Relaxed structures from a DFT study of the reaction C6H13S* + H2 → HexSH + H* at a full inhibitor layer of hexanethiol (bound by HexSH → C6H13S* + ½ H2; 6.1 per nm²) on bare W(110)

They can include metastable forms and reference structures, such as a clean host or a free molecule. Learned potentials proposed many of the starting structures, and made any amorphous part.

A slab (C54H117S9W84), relaxed in r2SCAN+rVV10 with the first 42 atoms held:
264
Lattice="12.9382 0 0 -5.9863 11.47 0 0 0 32.5" pbc="T T F"
W 3.862 0.273 6
W 11.586 0.819 6
W 6.373 1.365 6
W 1.159 1.912 6
W 8.883 2.458 6
W 3.669 3.004 6
W -1.545 3.55 6
W 6.179 4.096 6
W 0.965 4.643 6
W 8.69 5.189 6
W 3.476 5.735 6
W -1.738 6.281 6
W 5.986 6.827 6
W 0.772 7.374 6
W 8.497 7.92 6
W 3.283 8.466 6
W -1.931 9.012 6
W 5.793 9.558 6
W 0.579 10.104 6
W -4.635 10.651 6
W 3.09 11.197 6
W 0 0 8.235
W 7.724 0.546 8.235
W 2.51 1.092 8.235
W 10.235 1.639 8.235
W 5.021 2.185 8.235
W -0.193 2.731 8.235
W 7.531 3.277 8.235
W 2.317 3.823 8.235
W 10.042 4.37 8.235
W 4.828 4.916 8.235
W -0.386 5.462 8.235
W 7.338 6.008 8.235
W 2.124 6.554 8.235
W -3.09 7.101 8.235
W 4.635 7.647 8.235
W -0.579 8.193 8.235
W 7.145 8.739 8.235
W 1.931 9.285 8.235
W -3.283 9.832 8.235
W 4.441 10.378 8.235
W -0.772 10.924 8.235
W -1.751 6.288 10.445
W 5.993 6.82 10.448
W -1.926 9.011 10.449
W 0.569 10.104 10.446
W 3.856 0.275 10.452
W 11.594 0.835 10.473
W 6.38 1.365 10.454
W 1.179 1.924 10.485
W 8.881 2.456 10.476
W 3.682 2.998 10.452
W -1.539 3.547 10.507
W 6.178 4.1 10.457
W 0.962 4.646 10.492
W 8.7 5.183 10.457
W 3.477 5.728 10.499
W 0.768 7.373 10.496
W 8.487 7.932 10.451
W 3.281 8.466 10.484
W 5.779 9.55 10.491
W -4.633 10.657 10.466
W 3.091 11.193 10.496
W 7.709 0.539 12.613
W 2.523 1.083 12.636
W 5.031 2.188 12.624
W 10.02 4.388 12.626
W 4.833 4.917 12.628
W 7.349 6.019 12.629
W 2.136 6.577 12.609
W -3.088 7.121 12.633
W -0.584 8.189 12.626
W 7.156 8.735 12.622
W -3.267 9.831 12.643
W 4.491 10.462 12.629
W -0.778 10.934 12.63
W -0.184 2.68 12.676
W 7.531 3.293 12.656
W -0.418 5.502 12.748
W -5.942 11.464 12.666
W 10.23 1.672 12.8
W 2.362 3.807 12.777
W 4.677 7.649 12.767
W 1.907 9.324 12.763
S 3.618 9.032 14.441
S 8.295 1.926 14.523
S 3.504 2.401 14.522
S 1.27 5.173 14.454
S -2.287 5.865 14.539
S 5.821 6.221 14.52
S 0.091 9.662 14.515
S -4.848 10.119 14.487
S 11.536 2.453 14.753
H 12.352 0.335 15.688
H 3.376 0.363 15.811
H 5.783 4.174 15.802
H 8.697 5.277 15.804
H 7.981 8.057 15.751
H -1.735 8.74 15.79
H 6.453 1.12 15.855
H 10.641 0.635 16.018
C 7.532 1.144 16.032
C 11.636 1.091 16.016
H 1.896 1.328 15.983
C 2.989 1.369 16.003
H 4.258 5.066 15.974
C 5.348 5.159 15.997
C 9.762 5.169 16.03
H -0.251 7.798 16.027
C -0.665 8.81 16.006
H 6.522 9.05 15.983
C 7.616 9.065 15.971
H 7.901 0.114 16.053
H 10.016 4.106 16.056
H 3.638 7.365 16.133
H 2.101 8.246 16.091
C 3.186 8.358 16.122
H 1.294 3.541 16.177
H -0.22 4.452 16.158
C 0.867 4.545 16.162
H 4.632 1.993 17.235
H 7.506 2.935 17.219
H 6.953 5.847 17.243
C -4.737 9.644 17.244
H -3.641 9.619 17.186
H 3.196 10.199 17.238
H -0.829 10.586 17.202
C 7.925 1.922 17.274
C 3.535 1.981 17.279
H 9.015 2.049 17.291
H 3.229 3.032 17.342
C 1.359 5.38 17.321
H 2.448 5.491 17.285
C 5.858 5.794 17.277
C -2.741 5.891 17.291
H -1.647 5.979 17.302
H 0.942 6.392 17.268
H 5.515 6.835 17.334
H -3.123 6.919 17.284
C 3.638 9.197 17.295
H 4.724 9.339 17.265
C -0.355 9.598 17.265
H 0.724 9.789 17.32
H -5.01 10.703 17.322
C 11.975 1.698 17.368
H 0.106 1.935 17.408
H 11.458 2.662 17.463
H 8.036 7.857 18.449
H 3.401 0.2 18.493
H 10.521 0.633 18.545
H 1.976 1.211 18.549
C 3.073 1.246 18.534
H 5.777 4.014 18.497
H 10.16 4.148 18.548
H 4.318 4.977 18.542
C 5.414 5.049 18.532
H -1.882 8.717 18.513
C -0.799 8.886 18.538
H 6.632 8.895 18.512
C 7.73 8.909 18.496
H 6.106 11.331 18.512
H 7.893 0.22 18.586
C 11.599 0.839 18.569
H 6.39 1.11 18.556
C 7.48 1.237 18.56
H -0.149 4.593 18.643
C 0.942 4.712 18.632
H 8.66 5.043 18.551
C 9.75 5.167 18.557
H 3.652 7.503 18.622
H -0.347 7.886 18.568
H 2.142 8.383 18.614
C 3.231 8.516 18.601
H 1.349 3.693 18.659
C 3.572 1.894 19.82
H 4.67 1.912 19.82
C 7.905 1.981 19.82
H 8.995 2.119 19.811
H 3.261 2.947 19.841
H 7.48 2.993 19.811
C 5.885 5.717 19.818
H 6.981 5.771 19.822
C -2.758 5.872 19.836
H -1.671 6.028 19.819
H 5.541 6.76 19.834
H 4.751 9.4 19.845
C -4.701 9.537 19.789
H -3.603 9.536 19.792
C -0.426 9.642 19.808
H 0.655 9.833 19.814
H 3.236 10.274 19.848
H -4.993 10.594 19.819
H -0.899 10.633 19.798
C 11.96 1.527 19.88
H 0.105 1.706 19.907
H 11.5 2.525 19.898
C 1.38 5.455 19.886
H 2.47 5.58 19.88
H 0.966 6.471 19.878
H -3.199 6.877 19.866
C 3.662 9.262 19.855
H 8.023 7.782 21.015
H 6.627 8.827 21.019
C 7.724 8.836 21.04
H 3.382 0.142 21.053
H 7.93 0.257 21.097
H 10.458 0.609 21.108
C 11.543 0.761 21.126
H 6.41 1.112 21.095
H 1.978 1.177 21.065
C 3.074 1.194 21.077
C 7.495 1.264 21.099
H 5.747 3.965 21.056
H 10.267 4.117 21.069
H 8.719 4.921 21.092
H 4.311 4.956 21.064
C 5.406 5.006 21.077
C 9.799 5.109 21.097
H 3.661 7.526 21.117
H -0.34 7.914 21.078
H 2.159 8.415 21.132
C 3.248 8.541 21.132
H -1.893 8.708 21.071
C -0.814 8.903 21.081
H 5.997 11.227 21.098
H 1.363 3.723 21.155
H -0.136 4.618 21.157
C 0.953 4.74 21.162
C -4.733 9.48 22.333
C 11.945 1.464 22.415
C 3.56 1.847 22.364
H 4.653 1.849 22.418
C 7.91 1.998 22.366
H 8.994 2.131 22.405
H 3.231 2.888 22.426
H 7.458 2.993 22.411
C 1.386 5.46 22.432
C 5.873 5.679 22.361
H 6.964 5.709 22.418
C -2.748 5.826 22.381
H -1.669 6 22.421
H 5.516 6.711 22.416
C 3.683 9.253 22.405
H 4.77 9.359 22.447
H -3.641 9.473 22.396
C -0.437 9.648 22.354
H 0.642 9.82 22.403
H -5.055 10.523 22.396
H -0.925 10.625 22.399
H 0.092 1.587 22.475
H 11.504 2.464 22.471
H 2.475 5.562 22.476
H 0.965 6.468 22.478
H -3.237 6.802 22.452
H 3.257 10.259 22.462
H 3.184 1.324 23.246
H 5.508 5.151 23.245
H 7.818 8.956 23.211
H -0.726 9.09 23.247
H 11.622 0.907 23.297
H 7.607 1.454 23.263
H 1.065 4.923 23.327
H 9.912 5.249 23.266
H 3.365 8.707 23.296

A slab (C48H105S8W84), relaxed in r2SCAN+rVV10 with the first 42 atoms held:
245
Lattice="12.9382 0 0 -5.9863 11.47 0 0 0 32.5" pbc="T T F"
W 3.862 0.273 6
W 11.586 0.819 6
W 6.373 1.366 6
W 1.159 1.912 6
W 8.883 2.458 6
W 3.669 3.004 6
W -1.545 3.55 6
W 6.18 4.096 6
W 0.966 4.643 6
W 8.69 5.189 6
W 3.476 5.735 6
W -1.738 6.281 6
W 5.986 6.827 6
W 0.772 7.374 6
W 8.497 7.92 6
W 3.283 8.466 6
W -1.931 9.012 6
W 5.793 9.558 6
W 0.579 10.104 6
W -4.635 10.651 6
W 3.09 11.197 6
W 0 0 8.235
W 7.724 0.546 8.235
W 2.51 1.092 8.235
W 10.235 1.639 8.235
W 5.021 2.185 8.235
W -0.193 2.731 8.235
W 7.531 3.277 8.235
W 2.317 3.823 8.235
W 10.042 4.37 8.235
W 4.828 4.916 8.235
W -0.386 5.462 8.235
W 7.338 6.008 8.235
W 2.124 6.554 8.235
W -3.09 7.1 8.235
W 4.635 7.647 8.235
W -0.579 8.193 8.235
W 7.145 8.739 8.235
W 1.931 9.285 8.235
W -3.283 9.832 8.235
W 4.442 10.378 8.235
W -0.772 10.924 8.235
W 3.691 2.992 10.441
W -1.756 6.284 10.45
W 3.847 0.264 10.451
W 11.589 0.839 10.465
W 6.375 1.365 10.478
W 1.179 1.917 10.47
W 8.874 2.455 10.473
W -1.535 3.55 10.485
W 6.183 4.105 10.456
W 0.961 4.644 10.478
W 8.698 5.182 10.478
W 3.481 5.742 10.495
W 5.997 6.819 10.453
W 0.774 7.383 10.486
W 8.495 7.93 10.464
W 3.281 8.472 10.476
W -1.927 9.005 10.459
W 5.784 9.549 10.487
W 0.569 10.115 10.461
W -4.637 10.651 10.465
W 3.08 11.181 10.486
W 2.518 1.095 12.634
W 5.006 2.202 12.589
W 4.831 4.902 12.636
W -0.37 5.483 12.637
W 7.341 6.021 12.622
W 2.139 6.552 12.646
W -0.598 8.167 12.627
W 7.159 8.738 12.626
W 4.486 10.47 12.636
W -0.804 10.936 12.644
W 0.038 0.009 12.653
W 7.719 0.584 12.69
W 10.251 1.645 12.68
W -0.202 2.696 12.716
W 7.547 3.267 12.686
W 2.366 3.798 12.696
W 10.02 4.373 12.669
W -3.082 7.097 12.688
W -3.275 9.811 12.655
W 4.661 7.649 12.764
W 1.886 9.308 12.753
H 3.233 2.416 13.794
S 1.234 5.036 14.416
S 3.628 9.093 14.39
S 5.717 6.269 14.507
S 0.118 9.648 14.501
S -4.876 10.222 14.478
S 11.368 2.506 14.706
S -2.553 5.78 14.696
S 7.71 1.944 14.764
H 5.371 2.359 15.293
H -1.477 8.195 15.634
H 5.84 0.697 15.677
H 8.172 5.363 15.653
H 11.36 0.324 15.793
C 6.152 1.739 15.753
H 7.652 8.215 15.789
H 4.938 4.418 15.891
H 3.818 5.795 15.861
H 6.32 9.397 15.9
C 9.192 5.204 16.01
C 4.863 5.503 15.993
C -0.563 8.696 15.966
C 7.405 9.268 15.954
H -0.093 1.24 16.128
C 11.754 1.304 16.075
H 0.642 3.483 16.094
H 9.369 4.127 16.076
C 1.283 4.365 16.151
H 0.19 7.937 16.188
H 2.553 7.986 16.159
C 3.375 8.708 16.164
H 2.318 4.041 16.289
H 4.286 8.199 16.48
H 2.252 10.486 16.644
H -1.604 10.339 16.862
H -0.201 5.639 17.025
C -0.805 9.637 17.128
C 3.082 9.898 17.052
H 3.953 10.563 17.079
C 6.4 2.143 17.195
H 6.753 3.181 17.233
C 0.828 5.321 17.228
H 1.45 6.225 17.217
H 5.674 7.082 17.207
C -4.959 9.81 17.25
H 10.058 1.75 17.318
C 9.479 5.892 17.336
C 5.452 6.013 17.292
H 9.03 6.894 17.343
H -3.888 9.582 17.299
H 0.092 10.244 17.308
H -5.047 10.903 17.262
C 11.149 1.87 17.35
H 11.325 2.955 17.364
H -2.377 6.049 17.438
H 6.416 5.53 17.471
H 7.22 1.533 17.6
H 4.363 2.636 17.704
H 4.778 0.959 17.978
C 5.163 1.981 18.074
H 3.552 6.258 18.266
H -2.094 8.331 18.272
H 7.936 4.834 18.432
H 1.839 8.797 18.423
C -1.159 8.887 18.409
H 6.192 9.462 18.394
C 8.996 5.089 18.542
C 4.521 5.786 18.476
H 7.343 8.141 18.459
C 7.266 9.235 18.469
C 2.764 9.39 18.457
C 11.712 1.282 18.639
H -0.134 1.398 18.641
H 0.288 3.761 18.609
H 9.525 4.129 18.562
C 0.926 4.653 18.597
H 4.318 4.714 18.587
H -0.388 8.132 18.605
H 11.527 0.201 18.68
H 1.952 4.293 18.745
H 3.555 8.694 18.769
H 1.846 11.185 19.225
C 5.44 2.278 19.542
H -2.105 10.509 19.462
C 2.633 10.475 19.512
H 5.882 3.279 19.64
H -0.491 5.899 19.635
C -1.278 9.804 19.618
H 3.564 11.054 19.553
H 1.164 6.47 19.726
H 5.264 7.412 19.666
H -0.372 10.42 19.698
H 11.311 3.037 19.814
C 0.546 5.562 19.756
C 5.076 6.338 19.781
H 8.652 6.766 19.85
C 7.804 9.763 19.793
H -5.151 10.86 19.787
H 6.204 1.579 19.911
H 10.041 1.835 19.885
C 11.133 1.954 19.879
C 9.194 5.81 19.868
H -4.082 9.474 19.892
H 6.054 5.883 19.983
H -2.684 6.072 19.99
H 3.465 2.922 20.095
H 3.733 1.204 20.286
C 4.204 2.183 20.428
H 3.196 6.613 20.776
H 7.688 4.708 20.938
H -2.41 8.463 20.868
C -1.485 9.05 20.925
H 1.391 9.347 20.855
H 5.974 9.549 20.896
C 2.334 9.905 20.893
H 3.919 5.04 21.03
C 4.15 6.108 20.966
H 7.024 8.154 20.978
H -0.678 8.318 21.044
C 7.026 9.249 20.996
H 0.068 3.992 21.134
H 9.301 4.054 21.098
C 0.707 4.88 21.108
C 8.739 4.993 21.071
C 11.709 1.429 21.187
H -0.137 1.531 21.163
H 1.735 4.513 21.204
H 3.108 9.172 21.15
H 11.511 0.353 21.259
H 7.512 0.271 21.721
C 4.52 2.39 21.903
H -2.326 10.712 22.036
C 2.266 10.976 21.972
H 9.217 0.006 22.078
H 5.015 3.351 22.07
C -1.526 9.973 22.134
H -0.653 6.152 22.218
H -0.585 10.519 22.235
H 5.191 1.609 22.27
C 0.377 5.791 22.281
C 4.729 6.584 22.291
H 1.031 6.669 22.29
H 4.915 7.66 22.277
C 7.581 9.731 22.328
C 11.154 2.138 22.416
H -1.553 3.206 22.395
C 8.907 5.735 22.389
H 8.326 6.662 22.395
H -5.332 10.823 22.373
H 10.067 2.046 22.466
H 3.618 2.368 22.519
H 5.682 6.09 22.501
H -4.336 9.371 22.475
H -2.985 6.006 22.555
H 1.999 10.557 22.945
H 4.053 6.372 23.122
H -1.693 9.421 23.062
H 8.582 5.132 23.239
H 0.494 5.278 23.238
H 6.98 9.374 23.167
H 11.567 1.726 23.339
